Relaxed structures: P-3m1 PtSe2(0001) on Pnma YScO3(110)

9 cells of PtSe2(0001) on 2 of YScO3(110), with [2-1-10] along [001]; the film is strained by +0.5% and −3.2% in the plane and +2.3% along its normal. The learned potential PET-MAD placed the film on the substrate, for up to three pairs of terminations. DFT then relaxed up to 6 Å on each side of the interface, with the rest of the substrate held and the rest of the film rigid, and the same atoms of each slab alone.

The interface (96 O, 27 Pt, 32 Sc, 54 Se and 32 Y atoms), relaxed in r2SCAN+rVV10:
241
Lattice="-10.8338 0 0 -5.4169 -9.7409 0 0 0 48" pbc="T T F"
Y -10.9 -9.234 6.911
Y -5.483 -9.234 6.911
O -9.964 -1.461 6.998
O -4.547 -1.461 6.998
O -12.98 -9.452 7.078
O -7.563 -9.452 7.078
O -11.555 -7.115 7.412
O -6.138 -7.115 7.412
Sc -13.368 -7.654 8.079
Sc -7.951 -7.654 8.079
Sc -10.744 -2.869 8.108
Sc -5.327 -2.869 8.108
O -15.152 -8.819 8.668
O -9.735 -8.819 8.668
Y -8.34 -0.958 8.786
Y -2.923 -0.958 8.786
O -8.781 -5.993 8.864
O -3.364 -5.993 8.864
O -11.68 -4.328 9.192
O -6.263 -4.328 9.192
O -9.17 -3.018 9.243
O -3.753 -3.018 9.243
O -11.589 -1.462 9.305
O -6.172 -1.462 9.305
Y -10.835 -6.389 9.397
Y -5.418 -6.389 9.397
O -12.514 -8.376 9.735
O -7.097 -8.376 9.735
Sc -8.068 -4.561 10.166
Sc -2.651 -4.561 10.166
Sc -10.834 -9.437 10.383
Sc -5.417 -9.437 10.383
O -9.188 -0.772 10.884
O -3.771 -0.772 10.884
O -10.143 -7.656 11.208
O -4.726 -7.656 11.208
Y -10.721 -2.823 11.169
Y -5.304 -2.823 11.169
O -12.497 -6.005 11.386
O -7.08 -6.005 11.386
O -9.735 -4.797 11.496
O -4.318 -4.797 11.496
O -7.421 -3.138 11.692
O -2.004 -3.138 11.692
Y -13.441 -7.997 11.758
Y -8.024 -7.997 11.758
O -6.468 -0.264 12.029
O -1.051 -0.264 12.029
Sc -10.834 -6.229 12.586
Sc -5.417 -6.229 12.586
Sc -8.125 -1.359 12.586
Sc -2.708 -1.359 12.586
O -9.809 -2.436 13.167
O -4.392 -2.436 13.167
Y -8.228 -4.419 13.449
Y -2.811 -4.419 13.449
O -14.244 -9.312 13.479
O -8.827 -9.312 13.479
O -11.859 -7.69 13.696
O -6.442 -7.69 13.696
O -9.151 -6.445 13.79
O -3.734 -6.445 13.79
Y -10.936 -9.716 14.038
Y -5.519 -9.716 14.038
O -11.536 -4.824 14.007
O -6.119 -4.824 14.007
O -7.1 -1.958 14.32
O -1.683 -1.958 14.32
Sc -13.542 -7.906 14.9
Sc -8.125 -7.906 14.9
Sc -10.834 -3.035 14.9
Sc -5.417 -3.035 14.9
O -9.151 -4.112 15.481
O -3.734 -4.112 15.481
Y -10.731 -6.095 15.763
Y -5.314 -6.095 15.763
O -10.132 -1.247 15.793
O -4.715 -1.247 15.793
O -12.517 -9.366 16.01
O -7.1 -9.366 16.01
O -15.225 -8.121 16.104
O -9.809 -8.121 16.104
O -12.84 -6.5 16.321
O -7.423 -6.5 16.321
Y -8.023 -1.652 16.352
Y -2.606 -1.652 16.352
O -11.859 -3.635 16.634
O -6.442 -3.635 16.634
Sc -10.834 -9.582 17.214
Sc -5.417 -9.582 17.214
Sc -8.125 -4.712 17.214
Sc -2.708 -4.712 17.214
O -9.808 -5.789 17.794
O -4.392 -5.789 17.794
Y -13.645 -7.772 18.077
Y -8.228 -7.772 18.077
O -8.827 -2.924 18.107
O -3.41 -2.924 18.107
O -6.442 -1.302 18.324
O -1.025 -1.302 18.324
O -9.151 -0.057 18.418
O -3.734 -0.057 18.418
O -11.536 -8.176 18.635
O -6.119 -8.176 18.635
Y -10.936 -3.328 18.666
Y -5.519 -3.328 18.666
O -12.517 -5.311 18.948
O -7.1 -5.311 18.948
Sc -10.834 -6.388 19.528
Sc -5.417 -6.388 19.528
Sc -8.125 -1.518 19.528
Sc -2.708 -1.518 19.528
O -14.589 -7.475 20.097
O -9.181 -7.486 20.082
Y -10.731 -9.491 20.348
Y -5.32 -9.486 20.357
O -10.135 -4.609 20.424
O -4.708 -4.615 20.43
O -12.451 -2.953 20.637
O -7.023 -2.944 20.625
O -9.791 -1.745 20.733
O -4.367 -1.748 20.739
Y -8.016 -4.928 20.945
O -7.431 -0.091 20.905
O -2.021 -0.093 20.895
Y -13.428 -4.939 20.967
O -11.898 -6.981 21.233
O -6.479 -6.998 21.219
Sc -13.54 -8.064 21.74
Sc -8.135 -8.058 21.737
Sc -10.772 -3.205 21.953
Sc -5.358 -3.205 21.954
O -15.222 -9.113 22.387
O -9.82 -9.105 22.376
Y -8.114 -1.367 22.707
Y -2.713 -1.384 22.684
O -8.878 -6.277 22.78
O -6.467 -4.75 22.835
O -14.27 -6.323 22.871
O -11.866 -4.761 22.883
O -3.537 -3.467 22.904
O -8.953 -3.43 22.899
Y -11.023 -6.817 23.316
Y -5.627 -6.818 23.302
O -11.509 -1.797 23.259
O -6.062 -1.77 23.268
O -7.031 -8.717 23.42
O -12.423 -8.699 23.456
Sc -13.427 -4.877 24.033
Sc -8.03 -4.883 23.983
Sc -10.692 -0.135 24.033
Sc -5.241 -0.101 24.043
O -8.886 -0.675 24.674
O -3.433 -0.684 24.668
O -4.913 -8.079 25.031
O -10.193 -8.025 25.029
O -7.191 -6.314 25.02
O -12.645 -6.304 25.145
Y -13.66 -8.282 25.178
Y -8.128 -8.343 25.237
Se -9.523 -3.477 27.642
Se -2.322 -3.468 27.644
Se -0.53 -0.187 27.636
Se -11.322 -6.682 27.716
Se -4.096 -6.645 27.686
Se -5.915 -3.457 27.652
Se -7.663 -0.161 27.689
Se -4.138 -0.182 27.738
Se -7.754 -6.694 27.78
Pt -14.947 -8.813 28.977
Pt -13.137 -5.574 29.037
Pt -5.915 -5.575 29.03
Pt -11.343 -2.341 28.961
Pt -7.722 -2.347 28.976
Pt -4.114 -2.349 29.006
Pt -11.329 -8.81 29.089
Pt -7.728 -8.836 29.083
Pt -9.539 -5.575 29.084
Se -5.89 -7.725 30.343
Se -4.123 -4.464 30.34
Se -7.702 -4.427 30.345
Se -2.295 -1.278 30.336
Se -9.542 -1.229 30.28
Se -13.173 -7.709 30.35
Se -9.526 -7.711 30.409
Se -11.343 -4.432 30.35
Se -5.924 -1.263 30.351
Se -11.326 -6.547 33.167
Se -7.715 -6.547 33.167
Se -4.104 -6.547 33.167
Se -9.521 -3.3 33.167
Se -5.909 -3.3 33.167
Se -2.298 -3.3 33.167
Se -7.715 -0.053 33.167
Se -4.104 -0.053 33.167
Se -0.492 -0.053 33.167
Pt -14.938 -8.69 34.501
Pt -11.327 -8.69 34.501
Pt -7.716 -8.69 34.501
Pt -13.133 -5.443 34.501
Pt -9.521 -5.443 34.501
Pt -5.91 -5.443 34.501
Pt -11.327 -2.196 34.501
Pt -7.716 -2.196 34.501
Pt -4.104 -2.196 34.501
Se -13.132 -7.584 35.834
Se -9.521 -7.584 35.834
Se -5.909 -7.584 35.834
Se -11.326 -4.337 35.834
Se -7.715 -4.337 35.834
Se -4.104 -4.337 35.834
Se -9.521 -1.09 35.834
Se -5.909 -1.09 35.834
Se -2.298 -1.09 35.834
Se -13.131 -9.663 38.571
Se -9.52 -9.663 38.571
Se -5.908 -9.663 38.571
Se -11.325 -6.416 38.571
Se -7.714 -6.416 38.571
Se -4.103 -6.416 38.571
Se -9.52 -3.169 38.571
Se -5.908 -3.169 38.571
Se -2.297 -3.169 38.571
Pt -14.936 -8.553 39.888
Pt -11.325 -8.553 39.888
Pt -7.714 -8.553 39.888
Pt -13.131 -5.306 39.888
Pt -9.519 -5.306 39.888
Pt -5.908 -5.306 39.888
Pt -11.325 -2.059 39.888
Pt -7.714 -2.059 39.888
Pt -4.102 -2.059 39.888
Se -13.131 -7.444 41.227
Se -9.519 -7.444 41.227
Se -5.908 -7.444 41.227
Se -11.325 -4.197 41.227
Se -7.714 -4.197 41.227
Se -4.103 -4.197 41.227
Se -9.519 -0.95 41.227
Se -5.908 -0.95 41.227
Se -2.297 -0.95 41.227

The strained slab of P-3m1 PtSe2(0001) alone (27 Pt and 54 Se atoms), relaxed in r2SCAN+rVV10:
81
Lattice="-10.8338 0 0 -5.4169 -9.7409 0 0 0 26.88" pbc="T T F"
Se -11.348 -6.723 6.716
Se -7.735 -6.722 6.716
Se -4.125 -6.722 6.717
Se -9.543 -3.477 6.715
Se -5.932 -3.475 6.716
Se -2.319 -3.476 6.715
Se -7.737 -0.23 6.715
Se -4.125 -0.229 6.717
Se -0.512 -0.229 6.716
Pt -14.958 -8.861 8.055
Pt -11.348 -8.861 8.053
Pt -7.735 -8.861 8.055
Pt -13.153 -5.614 8.055
Pt -9.542 -5.615 8.055
Pt -5.931 -5.613 8.055
Pt -11.348 -2.367 8.054
Pt -7.738 -2.368 8.054
Pt -4.125 -2.368 8.055
Se -13.152 -7.751 9.372
Se -9.542 -7.752 9.372
Se -5.931 -7.75 9.371
Se -11.347 -4.504 9.372
Se -7.737 -4.505 9.372
Se -4.125 -4.504 9.372
Se -9.543 -1.257 9.371
Se -5.932 -1.258 9.371
Se -2.32 -1.257 9.371
Se -11.349 -6.584 12.106
Se -7.738 -6.584 12.106
Se -4.127 -6.584 12.106
Se -9.543 -3.337 12.106
Se -5.932 -3.337 12.106
Se -2.321 -3.337 12.106
Se -7.738 -0.09 12.106
Se -4.127 -0.09 12.106
Se -0.515 -0.09 12.106
Pt -14.961 -8.726 13.439
Pt -11.35 -8.726 13.439
Pt -7.739 -8.726 13.439
Pt -13.156 -5.479 13.439
Pt -9.544 -5.479 13.439
Pt -5.933 -5.479 13.439
Pt -11.35 -2.232 13.439
Pt -7.739 -2.232 13.439
Pt -4.127 -2.232 13.439
Se -13.155 -7.621 14.772
Se -9.543 -7.621 14.772
Se -5.932 -7.621 14.772
Se -11.349 -4.374 14.772
Se -7.738 -4.374 14.772
Se -4.127 -4.374 14.772
Se -9.543 -1.127 14.772
Se -5.932 -1.127 14.772
Se -2.321 -1.127 14.772
Se -13.154 -9.7 17.509
Se -9.543 -9.7 17.509
Se -5.931 -9.7 17.509
Se -11.348 -6.453 17.509
Se -7.737 -6.453 17.509
Se -4.126 -6.453 17.509
Se -9.543 -3.205 17.509
Se -5.931 -3.205 17.509
Se -2.32 -3.205 17.509
Pt -14.959 -8.589 18.826
Pt -11.348 -8.589 18.826
Pt -7.737 -8.589 18.826
Pt -13.153 -5.343 18.826
Pt -9.542 -5.343 18.826
Pt -5.931 -5.343 18.826
Pt -11.348 -2.095 18.826
Pt -7.737 -2.095 18.826
Pt -4.125 -2.095 18.826
Se -13.154 -7.481 20.165
Se -9.542 -7.481 20.165
Se -5.931 -7.481 20.165
Se -11.348 -4.234 20.165
Se -7.737 -4.234 20.165
Se -4.125 -4.234 20.165
Se -9.542 -0.987 20.165
Se -5.931 -0.987 20.165
Se -2.32 -0.987 20.165

The interface (96 O, 27 Pt, 32 Sc, 54 Se and 32 Y atoms), relaxed in r2SCAN+rVV10:
241
Lattice="-10.8338 0 0 -5.4169 -9.7409 0 0 0 48" pbc="T T F"
O -10.13 -4.105 6.79
O -4.713 -4.105 6.79
O -7.39 -2.464 7.322
O -1.973 -2.464 7.322
Y -8.175 -4.501 7.356
Y -2.758 -4.501 7.356
O -12.35 -6.513 7.501
O -6.933 -6.513 7.501
Sc -10.997 -2.94 8.04
Sc -5.58 -2.94 8.04
Sc -13.678 -7.674 8.319
Sc -8.261 -7.674 8.319
O -14.912 -9.241 8.539
O -9.495 -9.241 8.539
O -9.041 -5.954 9.01
O -3.624 -5.954 9.01
Y -8.155 -1.246 9.021
Y -2.738 -1.246 9.021
O -11.982 -4.269 9.273
O -6.566 -4.269 9.273
Y -11.162 -6.281 9.435
Y -5.745 -6.281 9.435
O -9.281 -3.13 9.374
O -3.864 -3.13 9.374
O -11.468 -1.423 9.536
O -6.051 -1.423 9.536
O -12.437 -8.303 9.742
O -7.02 -8.303 9.742
Sc -10.714 -9.415 10.298
Sc -5.297 -9.415 10.298
Sc -8.237 -4.559 10.472
Sc -2.82 -4.559 10.472
O -9.135 -0.759 11.033
O -3.718 -0.759 11.033
O -10.085 -7.608 11.189
O -4.668 -7.608 11.189
Y -10.758 -2.71 11.267
Y -5.341 -2.71 11.267
O -12.532 -6.032 11.479
O -7.115 -6.032 11.479
O -9.825 -4.734 11.709
O -4.408 -4.734 11.709
Y -13.404 -8.085 11.85
Y -7.987 -8.085 11.85
O -7.456 -3.145 11.816
O -2.039 -3.145 11.816
O -6.439 -0.256 12.1
O -1.022 -0.256 12.1
Sc -10.834 -6.229 12.708
Sc -5.417 -6.229 12.708
Sc -8.125 -1.359 12.708
Sc -2.708 -1.359 12.708
O -9.809 -2.436 13.288
O -4.392 -2.436 13.288
O -14.244 -9.312 13.601
O -8.827 -9.312 13.601
Y -8.228 -4.419 13.57
Y -2.811 -4.419 13.57
O -11.859 -7.69 13.818
O -6.442 -7.69 13.818
O -9.151 -6.445 13.912
O -3.734 -6.445 13.912
O -11.536 -4.824 14.129
O -6.119 -4.824 14.129
Y -10.936 -9.716 14.159
Y -5.519 -9.716 14.159
O -7.1 -1.958 14.442
O -1.683 -1.958 14.442
Sc -13.542 -7.906 15.022
Sc -8.125 -7.906 15.022
Sc -10.834 -3.035 15.022
Sc -5.417 -3.035 15.022
O -9.151 -4.112 15.602
O -3.734 -4.112 15.602
Y -10.731 -6.095 15.884
Y -5.314 -6.095 15.884
O -10.132 -1.247 15.915
O -4.715 -1.247 15.915
O -12.517 -9.366 16.132
O -7.1 -9.366 16.132
O -15.225 -8.121 16.226
O -9.809 -8.121 16.226
O -12.84 -6.5 16.443
O -7.423 -6.5 16.443
Y -8.023 -1.652 16.473
Y -2.606 -1.652 16.473
O -11.859 -3.635 16.756
O -6.442 -3.635 16.756
Sc -10.834 -9.582 17.336
Sc -5.417 -9.582 17.336
Sc -8.125 -4.712 17.336
Sc -2.708 -4.712 17.336
O -9.808 -5.789 17.916
O -4.392 -5.789 17.916
Y -13.645 -7.772 18.198
Y -8.228 -7.772 18.198
O -8.827 -2.924 18.229
O -3.41 -2.924 18.229
O -6.442 -1.302 18.446
O -1.025 -1.302 18.446
O -9.151 -0.057 18.54
O -3.734 -0.057 18.54
O -11.536 -8.176 18.757
O -6.119 -8.176 18.757
Y -10.936 -3.328 18.787
Y -5.519 -3.328 18.787
O -12.517 -5.311 19.07
O -7.1 -5.311 19.07
Sc -10.834 -6.388 19.65
Sc -5.417 -6.388 19.65
Sc -8.125 -1.518 19.65
Sc -2.708 -1.518 19.65
O -14.563 -7.49 20.261
O -9.144 -7.477 20.271
Y -10.699 -9.402 20.513
Y -5.289 -9.394 20.515
O -4.756 -4.602 20.549
O -10.17 -4.607 20.555
O -7.128 -3.008 20.671
O -1.705 -3.011 20.663
O -9.831 -1.711 20.872
O -4.412 -1.716 20.88
Y -13.471 -5.042 21.078
Y -8.048 -5.05 21.082
O -7.377 -0.143 21.166
O -1.974 -0.142 21.157
O -11.845 -6.998 21.322
O -6.42 -7.025 21.32
Sc -10.94 -3.184 21.885
Sc -5.531 -3.191 21.899
Sc -13.42 -8.084 22.067
Sc -8.003 -8.094 22.073
O -15.135 -9.2 22.643
O -9.742 -9.179 22.631
O -14.193 -6.339 22.797
O -8.738 -6.337 22.84
O -6.579 -4.643 22.946
Y -8.426 -1.468 22.895
Y -3.019 -1.463 22.905
O -11.991 -4.626 22.974
O -9.255 -3.48 23.067
O -3.854 -3.49 23.091
Y -10.852 -6.52 23.308
Y -5.459 -6.528 23.329
O -11.73 -1.767 23.357
O -6.312 -1.784 23.4
O -6.777 -8.29 23.804
O -12.196 -8.244 23.805
Sc -5.534 -0.067 24.107
Sc -0.091 -0.083 24.106
Sc -2.861 -4.877 24.288
Sc -8.275 -4.811 24.278
O -9.576 -1.294 24.834
O -4.134 -1.209 24.824
O -10.106 -5.255 24.997
O -4.657 -5.325 25.015
Y -10.917 -3.234 24.987
Y -5.343 -3.243 25.02
O -2.082 -3.64 25.532
O -7.289 -3.796 25.585
Se -15.193 -9.157 27.827
Se -11.554 -9.155 27.76
Se -7.928 -9.129 27.785
Se -13.347 -5.901 27.757
Se -9.727 -5.909 27.827
Se -6.177 -5.911 27.804
Se -4.352 -2.671 27.798
Se -8.022 -2.625 27.849
Se -11.479 -2.61 27.871
Pt -13.359 -8.027 29.109
Pt -9.748 -8.042 29.133
Pt -11.547 -4.794 29.129
Pt -4.338 -4.802 29.104
Pt -6.15 -1.548 29.129
Pt -2.531 -1.53 29.101
Pt -6.15 -8.029 29.164
Pt -7.953 -4.787 29.17
Pt -9.749 -1.52 29.248
Se -11.562 -6.928 30.425
Se -4.315 -6.923 30.438
Se -2.536 -3.682 30.427
Se -4.323 -0.457 30.433
Se -7.962 -6.932 30.472
Se -9.759 -3.685 30.506
Se -6.123 -3.676 30.451
Se -7.905 -0.403 30.492
Se -0.8 -0.416 30.508
Se -15.172 -9.005 33.281
Se -11.561 -9.005 33.281
Se -7.95 -9.005 33.281
Se -13.367 -5.758 33.281
Se -9.756 -5.758 33.281
Se -6.144 -5.758 33.281
Se -11.561 -2.511 33.281
Se -7.95 -2.511 33.281
Se -4.339 -2.511 33.281
Pt -13.368 -7.9 34.615
Pt -9.757 -7.9 34.615
Pt -6.145 -7.9 34.615
Pt -11.562 -4.653 34.615
Pt -7.951 -4.653 34.615
Pt -4.34 -4.653 34.615
Pt -9.757 -1.406 34.615
Pt -6.145 -1.406 34.615
Pt -2.534 -1.406 34.615
Se -11.561 -6.795 35.947
Se -7.95 -6.795 35.947
Se -4.339 -6.795 35.947
Se -9.756 -3.548 35.947
Se -6.144 -3.548 35.947
Se -2.533 -3.548 35.947
Se -7.95 -0.301 35.947
Se -4.339 -0.301 35.947
Se -0.728 -0.301 35.947
Se -15.172 -8.874 38.685
Se -11.56 -8.874 38.685
Se -7.949 -8.874 38.685
Se -13.366 -5.627 38.685
Se -9.755 -5.627 38.685
Se -6.143 -5.627 38.685
Se -11.56 -2.38 38.685
Se -7.949 -2.38 38.685
Se -4.338 -2.38 38.685
Pt -13.366 -7.764 40.002
Pt -9.754 -7.764 40.002
Pt -6.143 -7.764 40.002
Pt -11.56 -4.517 40.002
Pt -7.949 -4.517 40.002
Pt -4.338 -4.517 40.002
Pt -9.754 -1.27 40.002
Pt -6.143 -1.27 40.002
Pt -2.532 -1.27 40.002
Se -11.56 -6.655 41.34
Se -7.949 -6.655 41.34
Se -4.338 -6.655 41.34
Se -9.755 -3.408 41.34
Se -6.143 -3.408 41.34
Se -2.532 -3.408 41.34
Se -7.949 -0.161 41.34
Se -4.338 -0.161 41.34
Se -0.726 -0.161 41.34
